Relaxed surfaces of In3SbSe2 (I4/mmm)

Miller indices refer to the conventional cell with roughly a = 4.3 Å, c = 17.8 Å. A slab's termination, or an adsorbate's site, needn't be the most stable one. Unless it was free, the lattice is the bulk crystal's, which may come from another functional.

A (110) slab with N added as an adsorbate (9 In, 1 N, 3 Sb and 6 Se atoms), relaxed in RPBE with the first 12 atoms held:
19
Lattice="6.1316 0 0 -3.0658 8.9483 0 0 0 20.4716" pbc="T T F"
Sb 3.066 0 5.825
Se 0 3.08 5.948
Se 3.066 5.869 5.948
In 0 0 5.958
In 3.066 3.06 6.052
In 0 5.888 6.052
Sb 0 0 8.986
In 3.066 0 8.986
In 0 3.021 8.986
Se 3.066 3.07 8.986
Se 0 5.878 8.986
In 3.066 5.928 8.986
In -0.103 1.057 11.812
In 3.192 3.255 11.912
In 0.311 5.872 11.918
Sb -0.383 8.821 11.947
Se 3.58 5.819 12.014
N 4.002 1.356 12.478
Se 0.747 3.344 12.975

A (110) slab with N added as an adsorbate (9 In, 1 N, 3 Sb and 6 Se atoms), relaxed in RPBE with the first 12 atoms held:
19
Lattice="6.1316 0 0 -3.0658 8.9483 0 0 0 20.4716" pbc="T T F"
Sb 3.066 0 5.825
Se 0 3.08 5.948
Se 3.066 5.869 5.948
In 0 0 5.958
In 3.066 3.06 6.052
In 0 5.888 6.052
Sb 0 0 8.986
In 3.066 0 8.986
In 0 3.021 8.986
Se 3.066 3.07 8.986
Se 0 5.878 8.986
In 3.066 5.928 8.986
N 2.679 6.122 11.369
In 0.431 5.846 11.717
In 2.956 2.482 11.791
Se 0.342 3.105 11.906
In 3.077 8.373 11.953
Se 3.726 5.075 12.518
Sb 0.006 8.647 12.876

A (110) slab (9 In, 3 Sb and 6 Se atoms), relaxed in RPBE with the first 12 atoms held:
18
Lattice="6.1316 0 0 -3.0658 8.9483 0 0 0 20.4716" pbc="T T F"
Sb 3.066 0 5.825
Se 0 3.08 5.948
Se 3.066 5.869 5.948
In 0 0 5.958
In 3.066 3.06 6.052
In 0 5.888 6.052
Sb 0 0 8.986
In 3.066 0 8.986
In 0 3.021 8.986
Se 3.066 3.07 8.986
Se 0 5.878 8.986
In 3.066 5.928 8.986
In 2.999 3.06 11.925
In -0.048 5.901 11.929
In 0.028 0.016 11.99
Se 0.045 3.082 11.98
Se 3.096 5.869 11.975
Sb 3.096 0.008 12.187

A (110) slab (15 In, 5 Sb and 10 Se atoms), relaxed in r2SCAN+rVV10:
30
Lattice="5.9282 0 0 -2.9641 8.7697 0 0 0 26.1964" pbc="T T F"
Sb 2.964 0 6.878
In 0 0 7.207
Se -0.001 3.023 7.257
In 2.963 2.961 7.332
Se 2.965 5.747 7.257
In 0.001 5.808 7.332
In 2.964 0 9.937
In 0 2.954 10.09
In 2.964 5.816 10.09
Sb 0 0 10.163
Se 2.964 3.032 10.159
Se 0 5.737 10.159
In 0 0 13.098
Sb 2.964 0 13.098
Se 0.003 3.012 13.098
In 2.964 2.964 13.098
In 0.001 5.806 13.098
Se 2.961 5.758 13.098
Sb 0 0 16.033
Se 2.964 3.032 16.038
Se 0 5.737 16.038
In 0 2.954 16.106
In 2.964 5.816 16.106
In 2.964 0 16.26
Se -0.001 3.023 18.939
In 2.963 2.961 18.864
Se 2.965 5.747 18.939
In 0.001 5.808 18.864
In 0 0 18.989
Sb 2.964 0 19.319

A (110) slab with In6Se6 beyond the crystal's formula (24 In, 6 Sb and 18 Se atoms), relaxed in r2SCAN+rVV10:
48
Lattice="9.2571 0 0 3.7964 11.2322 0 0 0 26.1964" pbc="T T F"
Se 8.372 7.195 7.048
In 5.463 7.694 7.141
Se 6.27 0.543 7.209
In 3.638 2.007 7.299
In 8.661 9.668 7.61
Se 6.191 10.541 7.637
In 8.386 6.591 9.727
Sb 1.928 5.587 9.771
In 6.44 1.013 9.851
Se 7.324 3.751 9.968
In 10.185 2.78 10.108
In 2.924 8.413 10.094
Se 5.734 7.48 10.174
Se 3.84 1.801 10.323
In 4.722 4.645 10.279
Se 9.146 9.419 10.275
In 6.515 10.366 10.365
Sb 9.144 0.027 10.477
In 11.149 5.618 12.728
In 7.394 3.758 12.898
Se 4.767 4.655 13.047
Se 8.354 6.56 12.976
In 5.682 7.468 13.007
Se 6.389 0.961 13.15
Sb 0.949 2.808 13.098
Sb 2.847 8.424 13.098
In 9.27 9.38 13.19
Se 6.598 10.289 13.221
In 3.761 1.858 13.298
In 3.802 11.23 13.468
Sb 2.011 5.589 15.719
In 8.437 6.483 15.832
In 6.433 0.972 15.917
Se 7.315 3.815 15.874
Se 5.806 7.43 15.922
Se 9.217 9.368 16.022
In 0.97 2.836 16.088
In 12.027 8.435 16.103
Se 3.831 1.865 16.229
In 4.715 4.603 16.346
Sb 9.227 0.029 16.426
In 6.565 10.257 16.469
Se 8.76 6.307 18.559
In 6.29 7.18 18.587
In 7.517 3.61 18.898
Se 4.886 5.073 18.988
In 9.489 9.154 19.056
Se 6.579 9.653 19.148

A (110) slab with In8Se8 beyond the crystal's formula (26 In, 6 Sb and 20 Se atoms), relaxed in r2SCAN+rVV10:
52
Lattice="9.2571 0 0 3.7964 11.2322 0 0 0 26.1964" pbc="T T F"
Se 8.248 7.107 6.981
In 5.382 7.587 7.017
In 7.592 3.526 7.056
Se 4.773 4.177 7.079
Se 6.511 0.388 7.197
Se 6.449 10.902 7.213
In 8.709 9.572 7.483
In 4.256 1.715 7.555
Sb 1.892 5.588 9.559
In 8.336 6.546 9.773
In 4.68 4.665 9.944
Se 5.659 7.444 10.04
Se 7.326 3.746 10.068
Se 3.83 1.851 10.233
In 10.139 2.85 10.25
In 12.074 8.355 10.233
Se 9.145 9.388 10.177
In 6.51 10.357 10.206
Sb 12.985 11.219 10.176
In 6.447 0.926 10.281
In 11.127 5.59 12.559
In 5.636 7.403 12.913
Se 4.717 4.656 12.99
Se 8.276 6.56 13.003
In 7.315 3.778 13.061
In 9.236 9.354 13.093
In 13.004 11.221 13.076
Se 6.369 0.958 13.19
Sb 10.153 2.886 13.243
Sb 2.809 8.307 13.234
Se 6.567 10.269 13.156
In 3.741 1.945 13.327
Sb 2.043 5.493 15.783
In 8.52 6.518 15.874
Se 9.189 9.419 16.02
Sb 12.973 11.206 15.976
Se 7.241 3.698 16.133
Se 5.814 7.421 16.06
In 6.507 10.306 16.054
In 6.421 0.954 16.247
Se 3.771 1.752 16.232
In 10.153 2.819 16.299
In 2.886 8.307 16.269
In 4.733 4.732 16.598
In 6.351 7.357 18.702
In 8.927 9.582 18.699
Se 6.307 10.002 18.935
Se 6.345 0.59 19.031
In 7.801 3.848 19.085
In 3.692 1.841 19.232
Se 8.893 7.048 19.22
Se 5.14 5.158 19.293

A (110) slab with In2Sb2 beyond the crystal's formula (26 In, 10 Sb and 16 Se atoms), relaxed in r2SCAN+rVV10:
52
Lattice="5.9282 0 0 0 17.5394 0 0 0 26.1964" pbc="T T F"
Sb 0 8.887 6.926
Sb 2.964 17.422 6.926
In 2.964 9.131 7.204
In 0 17.178 7.204
Se 2.964 11.962 7.269
Se 0 14.347 7.269
In 0 11.655 7.528
In 2.964 14.654 7.528
In 2.964 0.123 9.922
In 0 8.647 9.922
Se 2.964 2.987 10.008
Se 0 5.783 10.008
In 0 2.98 10.145
In 2.964 5.79 10.145
Sb 2.964 8.836 10.152
In 2.964 11.749 10.19
In 0 14.56 10.19
Sb 0 17.473 10.152
Se 0 11.834 10.267
Se 2.964 14.475 10.267
In 2.964 2.941 12.83
In 0 5.829 12.83
Se 0 3.045 13.003
Se 2.964 5.724 13.003
In 0 0 13.098
Sb 2.964 0 13.098
Sb 0 8.77 13.098
In 2.964 8.77 13.098
Se 2.964 11.815 13.193
Se 0 14.494 13.193
In 0 11.711 13.366
In 2.964 14.598 13.366
Se 2.964 3.065 15.93
Se 0 5.705 15.93
Sb 0 0.067 16.044
In 0 2.979 16.007
In 2.964 5.79 16.007
Sb 2.964 8.703 16.044
In 2.964 11.749 16.051
In 0 14.56 16.051
Se 0 11.757 16.188
Se 2.964 14.552 16.188
In 0 8.893 16.274
In 2.964 17.416 16.274
In 2.964 2.885 18.669
In 0 5.884 18.669
Se 0 3.193 18.928
Se 2.964 5.577 18.928
In 0 0.361 18.992
In 2.964 8.409 18.992
Sb 2.964 0.117 19.271
Sb 0 8.653 19.271

A (110) slab with In12Se4 beyond the crystal's formula (30 In, 6 Sb and 16 Se atoms), relaxed in r2SCAN+rVV10:
52
Lattice="9.2571 0 0 -3.7964 11.2322 0 0 0 26.1964" pbc="T T F"
In -2.225 6.78 6.951
In 5.788 10.068 6.951
Se 0.962 6.703 7.206
Se 2.601 10.145 7.206
In 3.674 7.412 7.307
In -0.112 9.436 7.307
In 6.955 1.721 7.488
In 0.404 3.895 7.488
Sb 9.21 0.11 9.806
Sb -1.851 5.506 9.806
In -2.847 8.424 9.833
In 0.887 6.603 10.004
In 2.675 10.245 10.004
Se 5.499 1.784 10.094
Se 1.86 3.833 10.094
In 2.793 0.972 10.198
In 4.566 4.644 10.198
Se 3.501 7.497 10.222
Se 0.061 9.352 10.222
In -0.949 2.808 10.436
Sb -2.847 8.424 12.848
Se 2.847 0.97 13.026
Se 4.512 4.646 13.026
In 0 0 13.098
In 5.501 1.843 13.06
In 1.858 3.773 13.06
In -1.898 5.616 13.098
In 3.603 7.459 13.136
In -0.04 9.389 13.136
Se 0.949 6.586 13.17
Se 2.614 10.263 13.17
Sb -0.949 2.808 13.349
In -2.847 8.424 15.76
Se 5.399 1.881 15.974
Se 1.96 3.735 15.974
In 0.895 6.588 15.998
In 2.667 10.26 15.998
Se 3.6 7.4 16.102
Se -0.038 9.449 16.102
In 2.786 0.987 16.192
In 4.573 4.629 16.192
In -0.949 2.808 16.364
Sb 7.312 5.726 16.39
Sb -3.749 11.122 16.39
In 5.057 7.337 18.708
In -1.494 9.512 18.708
In 5.573 1.796 18.89
In 1.786 3.82 18.89
Se 2.86 1.087 18.991
Se 4.499 4.529 18.991
In -0.327 1.164 19.245
In 7.686 4.452 19.245
